Relaxed surfaces of LiScGeO4 (Pnma)

Miller indices refer to the conventional cell with roughly a = 10.7 Å, b = 6.0 Å, c = 5.0 Å. A slab's termination, or an adsorbate's site, needn't be the most stable one. Unless it was free, the lattice is the bulk crystal's, which may come from another functional.

A (010) slab (8 Ge, 8 Li, 32 O and 8 Sc atoms), relaxed in r2SCAN:
56
Lattice="4.9633 0 0 0 10.6528 0 0 0 26.8838" pbc="T T F"
Li 0.305 10.402 7.579
O 0.869 3.141 7.716
O 1.421 8.742 7.664
O 1.704 0.598 8.676
Ge 0.153 4.291 8.786
O 0.752 5.919 8.796
O 4.052 9.543 8.816
O 3.407 4.19 8.946
Ge 2.332 9.641 8.852
Sc 2.265 2.529 9.036
Sc 0.231 7.773 9.04
O 1.007 3.607 10.297
O 1.499 8.91 10.29
Li 2.398 5.221 10.368
O 3.513 1.846 10.647
O 3.922 7.246 10.635
Li 0.033 10.473 10.625
O 1.014 1.023 11.902
Sc 4.911 2.909 11.911
Ge 4.687 6.273 11.914
O 1.45 6.369 11.873
Ge 2.741 0.949 11.964
O 3.907 4.716 11.957
Sc 2.528 8.22 11.977
O 3.516 10.032 11.966
O 3.543 1.819 13.3
O 3.904 7.152 13.264
Li 2.459 5.234 13.357
Li 4.941 0.092 13.527
O 1.061 3.508 13.584
O 1.422 8.827 13.62
O 1.426 0.611 14.927
Ge 0.26 4.377 14.92
O 1.035 5.947 14.917
Sc 0.046 7.759 14.906
Sc 2.429 2.417 14.973
O 3.496 4.303 14.981
O 3.931 9.61 15.011
Ge 2.205 9.707 14.97
O 1.032 3.481 16.237
O 1.44 8.734 16.248
Li 2.514 5.506 16.259
Li 4.879 0.106 16.515
O 3.489 1.72 16.587
O 3.98 7.069 16.594
Sc 4.746 2.797 17.848
Sc 2.713 8.206 17.843
O 0.925 1.136 17.938
Ge 4.814 6.338 18.032
Ge 2.634 1.035 18.098
O 1.57 6.437 18.068
O 3.234 10.06 18.087
O 4.186 4.729 18.207
O 3.35 2.186 19.168
O 3.902 7.238 19.22
Li 2.787 5.577 19.304

A (010) slab (8 Ge, 8 Li, 32 O and 8 Sc atoms), relaxed in r2SCAN with the first 22 atoms held:
56
Lattice="4.9633 0 0 0 10.6528 0 0 0 26.7066" pbc="T T F"
O 1.016 1.026 11.944
Ge 2.74 0.953 11.944
Sc 4.946 2.892 11.944
O 3.962 4.703 11.944
Ge 4.705 6.279 11.944
O 1.466 6.352 11.944
Sc 2.498 8.219 11.944
O 3.483 10.03 11.944
O 3.552 1.835 13.265
O 3.893 7.162 13.265
Li 0 0 13.442
Li 2.482 5.326 13.442
O 1.07 3.491 13.619
O 1.412 8.817 13.619
O 1.48 0.623 14.94
Sc 2.465 2.434 14.94
O 3.498 4.301 14.94
Ge 0.258 4.373 14.94
O 1.002 5.95 14.94
Sc 0.017 7.76 14.94
O 3.947 9.627 14.94
Ge 2.223 9.7 14.94
Li 2.196 4.965 7.473
Li 0.286 10.291 7.473
O 1.067 3.356 7.571
O 1.415 8.683 7.571
O 1.725 0.588 8.453
O 0.757 5.915 8.453
O 3.414 4.144 8.671
Ge 0.163 4.293 8.743
O 4.031 9.47 8.671
Ge 2.319 9.62 8.743
Sc 2.267 2.44 9.027
Sc 0.215 7.766 9.027
O 0.994 3.613 10.196
O 1.487 8.94 10.196
O 3.465 1.854 10.557
O 3.98 7.181 10.557
Li 2.402 5.034 10.82
Li 0.08 10.361 10.82
O 1.084 3.434 16.172
O 1.398 8.76 16.172
O 3.517 1.809 16.526
O 3.928 7.135 16.526
Li 2.559 5.272 16.696
Li 4.886 10.598 16.696
O 4.182 4.734 17.84
O 3.263 10.06 17.84
O 0.958 1.132 17.893
Sc 4.777 2.819 17.885
O 1.524 6.459 17.893
Sc 2.668 8.145 17.885
Ge 2.666 1.023 18.006
Ge 4.779 6.35 18.006
O 3.417 2.095 19.127
O 4.028 7.421 19.127

A (101) slab (12 Ge, 12 Li, 48 O and 12 Sc atoms), relaxed in r2SCAN:
84
Lattice="5.9919 0 0 0 11.7523 0 0 0 28.3968" pbc="T T F"
Li 0.121 1.728 7.775
O 1.352 0.421 7.897
Li 3.109 7.737 7.91
O 0.008 5.682 7.987
O 2.906 5.85 7.996
O 4.506 0.819 8.54
Sc 4.432 4.87 8.832
Ge 1.406 6.142 8.897
O 4.458 8.588 8.896
Sc 4.559 10.638 9.022
O 1.571 7.894 9.12
O 5.79 3.095 9.331
Ge 1.519 0.064 9.532
O 3.162 3.23 9.486
Ge 4.419 2.041 9.798
O 2.834 10.675 9.993
O 0.205 10.675 10.092
Ge 4.51 7.716 10.406
O 1.448 5.36 10.482
O 4.479 5.976 10.479
Sc 1.453 3.293 10.667
O 1.541 1.215 10.844
Sc 1.524 9.076 10.772
O 4.493 1.388 11.401
O 5.839 8.126 11.506
O 3.203 8.153 11.53
Li 2.971 5.89 11.943
Li 0.048 0.013 11.965
Li 2.965 0.047 11.983
Li 0.01 5.89 11.952
O 2.806 3.643 12.406
O 0.157 3.652 12.405
O 1.529 10.382 12.488
O 4.516 10.546 13.002
Sc 4.48 2.637 13.133
Sc 4.504 8.498 13.232
O 4.489 6.382 13.358
Ge 1.487 4.088 13.52
O 1.488 5.833 13.556
O 3.19 1.063 13.939
O 5.832 1.073 13.926
Ge 1.522 9.727 14.077
Ge 4.518 11.682 14.32
O 0.194 8.593 14.458
O 2.836 8.583 14.47
O 4.484 3.824 14.841
Ge 4.483 5.568 14.877
O 1.493 3.274 15.039
Sc 1.508 1.158 15.165
Sc 1.485 7.019 15.263
O 1.52 10.862 15.395
O 4.525 11.026 15.909
O 3.153 6.004 15.992
O 5.802 6.013 15.99
Li 3.006 3.766 16.445
Li 3.044 9.643 16.432
Li 5.961 9.609 16.414
Li 5.967 3.766 16.453
O 0.207 1.503 16.866
O 2.843 1.531 16.891
O 1.497 8.268 16.996
Sc 4.52 0.58 17.625
O 4.537 8.442 17.552
Sc 4.449 6.363 17.73
O 1.483 3.68 17.918
O 4.444 4.296 17.915
Ge 1.514 1.94 17.99
O 3.201 10.733 18.304
O 5.83 10.734 18.404
Ge 1.423 7.615 18.599
O 0.166 6.426 18.911
Ge 4.515 9.592 18.865
O 2.794 6.561 19.065
O 4.567 1.763 19.277
Sc 1.564 10.77 19.375
O 1.463 1.068 19.501
Ge 4.402 3.514 19.499
Sc 1.436 4.786 19.565
O 1.51 8.837 19.857
O 5.902 3.806 20.401
O 3.004 3.975 20.41
Li 0.113 1.919 20.487
O 4.348 9.235 20.5
Li 3.117 7.928 20.622

A (121) slab (20 Ge, 20 Li, 80 O and 20 Sc atoms), relaxed in r2SCAN with the first 48 atoms held:
140
Lattice="11.5948 0 0 4.2491 10.9573 0 0 0 27.289" pbc="T T F"
O 2.617 5.352 11.508
Ge 3.254 6.974 11.504
O 5.257 4.088 11.578
O 8.018 4.904 11.647
Sc 7.133 2.965 11.729
Sc 9.287 8.448 11.712
O 6.29 1.085 11.8
O 11.69 1.42 12.127
O 2.949 2.25 12.142
O 8.93 2.179 12.437
O 11.164 9.379 12.358
O 5.549 9.308 12.653
O 8.403 10.137 12.668
O 13.803 10.473 12.995
Sc 10.806 3.11 13.083
O 12.075 6.653 13.148
Sc 12.96 8.593 13.066
O 3.242 7.469 13.217
Ge 5.244 4.583 13.292
O 5.881 6.206 13.287
O 9.222 7.398 13.512
Li 0 0 13.645
Li 5.797 0 13.645
Li 2.125 5.479 13.645
Li 7.922 5.479 13.645
Ge 6.927 9.999 13.551
Ge 8.917 0.958 13.738
O 6.622 3.559 13.777
O 9.963 4.752 14.002
Ge 10.6 6.374 13.997
O 12.602 3.488 14.072
O 3.768 4.304 14.141
Sc 2.884 2.364 14.223
Sc 5.038 7.847 14.206
O 2.041 0.485 14.294
O 7.441 0.82 14.621
O 10.295 1.649 14.636
O 4.68 1.578 14.931
O 6.914 8.779 14.852
O 12.895 8.708 15.147
O 4.153 9.537 15.162
O 9.554 9.872 15.489
Sc 6.557 2.51 15.577
O 7.826 6.053 15.642
Sc 8.71 7.992 15.56
O 10.587 6.869 15.711
Ge 12.59 3.983 15.785
O 13.226 5.605 15.781
O 6.177 3.384 7.326
O 13.9 10.618 7.729
O 6.379 0.601 8.015
O 12.152 1.587 7.996
O 8.906 8.062 8.084
O 14.426 7.348 8.282
Sc 10.203 9.597 8.265
Sc 7.491 4.374 8.416
O 11.724 8.501 8.439
Ge 5.779 2.159 8.511
Ge 10.909 0.516 8.571
Ge 13.806 5.792 8.563
O 6.022 8.733 8.6
Li 8.319 0.915 8.679
Li 2.345 1.455 8.727
O 12.17 5.325 8.656
Li 4.819 7.057 8.688
O 3.487 4.705 8.789
O 6.79 6.131 8.82
Li 10.759 6.852 8.757
Ge 7.433 7.777 8.941
O 9.455 4.624 9.038
Sc 13.502 9.083 9.082
Sc 11.342 3.322 9.225
O 4.264 2.06 9.371
O 10.033 1.823 9.458
O 7.061 2.822 9.667
O 15.416 10.217 9.847
O 1.557 2.886 10.078
O 9.751 9.922 10.214
O 12.605 10.682 10.183
O 2.24 0.191 10.45
Sc 5.529 9.313 10.502
Sc 3.505 3.679 10.563
O 4.721 7.309 10.662
O 7.516 8.05 10.716
Ge 9.506 5.155 10.756
O 10.168 6.775 10.756
Li 4.218 0.512 11.032
O 13.476 7.98 10.994
Li 9.971 0.61 11.14
Ge 11.162 10.601 11.088
O 10.898 4.156 11.243
Ge 1.577 1.569 11.283
Li 12.118 6.085 11.301
Li 6.416 6.348 11.276
Li 9.428 4.609 16.013
Li 3.726 4.872 15.988
O 4.945 6.801 16.046
Ge 14.267 9.388 16.006
Li 5.873 10.347 16.149
Ge 4.682 0.357 16.201
O 2.368 2.977 16.295
Li 11.626 10.446 16.257
O 5.676 4.182 16.533
Ge 6.338 5.802 16.533
O 8.328 2.908 16.573
O 11.123 3.648 16.627
Sc 12.339 7.278 16.726
Sc 10.315 1.644 16.787
O 13.604 10.766 16.839
O 3.239 0.275 17.106
O 6.093 1.036 17.075
O 14.286 8.071 17.211
O 0.428 0.74 17.442
O 8.783 8.136 17.622
O 5.81 9.135 17.831
O 11.58 8.897 17.918
Sc 4.502 7.636 18.064
Sc 2.342 1.875 18.207
Ge 8.411 3.181 18.348
O 6.389 6.333 18.251
Li 5.085 4.105 18.532
O 9.054 4.826 18.469
O 12.357 6.252 18.5
Li 11.025 3.9 18.601
O 3.674 5.632 18.633
Li 13.499 9.502 18.562
Li 7.525 10.043 18.61
O 9.821 2.225 18.689
Ge 2.037 5.165 18.726
Ge 4.935 10.442 18.718
Ge 10.065 8.799 18.778
O 4.12 2.456 18.85
Sc 8.353 6.583 18.873
Sc 5.641 1.361 19.024
O 1.418 3.609 19.007
O 6.938 2.895 19.205
O 3.692 9.37 19.293
O 9.465 10.357 19.274
O 1.944 0.339 19.56
O 9.667 7.573 19.963

A (301) slab (16 Ge, 16 Li, 64 O and 16 Sc atoms), relaxed in r2SCAN:
112
Lattice="5.9919 0 0 0 18.3081 0 0 0 28.631" pbc="T T F"
O 4.494 1.751 7.552
O 4.494 13.048 8.613
O 4.494 9.924 8.714
Ge 4.494 2.578 8.984
O 3.194 3.805 9.439
O 5.793 3.805 9.439
O 0.009 6.896 9.398
O 2.987 6.896 9.398
Ge 4.494 11.483 9.369
Sc 4.494 5.549 9.639
Sc 4.494 14.723 9.644
Li 3.272 8.851 9.777
Li 5.715 8.851 9.777
O 1.498 17.082 9.868
Li 3.145 18.14 9.949
Li 5.843 18.14 9.949
O 4.494 1.337 10.299
Ge 1.498 6.833 10.302
O 4.494 16.672 10.382
Sc 1.498 3.645 10.529
O 0.236 14.409 10.548
O 2.76 14.409 10.548
O 3.158 11.512 10.618
O 5.83 11.512 10.618
Sc 1.498 12.65 10.783
Ge 1.498 15.676 10.823
O 1.498 8.349 11.218
O 1.498 5.427 11.387
O 4.494 8.904 11.406
O 4.494 5.843 11.625
Ge 4.494 17.049 12.122
O 0.194 2.904 12.166
O 2.802 2.904 12.166
Sc 4.494 10.869 12.234
Sc 4.494 1.696 12.298
Ge 4.494 7.444 12.327
O 3.169 18.202 12.339
O 5.818 18.202 12.339
O 1.498 15.814 12.571
O 1.498 12.897 12.75
Li 0.007 5.121 12.904
Li 2.989 5.121 12.904
Li 0.065 14.429 13.063
Li 2.931 14.429 13.063
Sc 1.498 8.554 13.237
O 4.494 12.717 13.175
O 4.494 15.688 13.183
Ge 1.498 2.76 13.369
O 0.171 10.338 13.418
O 2.825 10.338 13.418
O 3.164 7.347 13.51
O 5.824 7.347 13.51
Sc 1.498 17.709 13.451
Ge 1.498 11.473 13.757
O 1.498 4.274 14.229
O 1.498 1.313 14.313
O 4.494 4.886 14.318
O 4.494 1.924 14.402
Ge 4.494 13.034 14.874
O 0.168 17.16 15.121
O 2.828 17.16 15.121
Sc 4.494 6.797 15.18
O 3.167 14.169 15.213
O 5.82 14.169 15.213
Ge 4.494 3.439 15.262
O 1.498 8.819 15.448
Sc 4.494 15.953 15.394
O 1.498 11.79 15.456
Li 3.061 10.078 15.568
Li 5.927 10.078 15.568
Li 3.003 1.078 15.727
Li 5.985 1.078 15.727
O 4.494 11.609 15.881
O 4.494 8.693 16.06
Sc 1.498 4.502 16.333
O 0.173 6.305 16.292
O 2.822 6.305 16.292
Ge 1.498 17.063 16.304
Sc 1.498 13.638 16.397
O 3.19 3.295 16.465
O 5.798 3.295 16.465
Ge 1.498 7.457 16.509
O 1.498 0.355 17.006
O 4.494 0.771 17.244
O 1.498 15.602 17.225
O 4.494 16.158 17.413
Ge 4.494 8.831 17.808
Sc 4.494 11.857 17.848
O 0.162 12.995 18.013
O 2.834 12.995 18.013
Sc 4.494 2.553 18.102
O 3.232 10.097 18.083
O 5.756 10.097 18.083
O 1.498 7.834 18.249
O 1.498 4.862 18.332
Ge 4.494 17.673 18.329
Li 0.149 6.367 18.682
Li 2.847 6.367 18.682
O 4.494 7.424 18.763
Li 0.277 15.655 18.854
Li 2.719 15.655 18.854
Sc 1.498 0.649 18.992
Sc 1.498 9.783 18.987
O 0.198 2.394 19.192
O 2.798 2.394 19.192
O 3.005 17.611 19.233
O 5.983 17.611 19.233
Ge 1.498 13.024 19.262
Ge 1.498 3.62 19.647
O 1.498 14.583 19.917
O 1.498 11.459 20.018
O 1.498 4.448 21.079
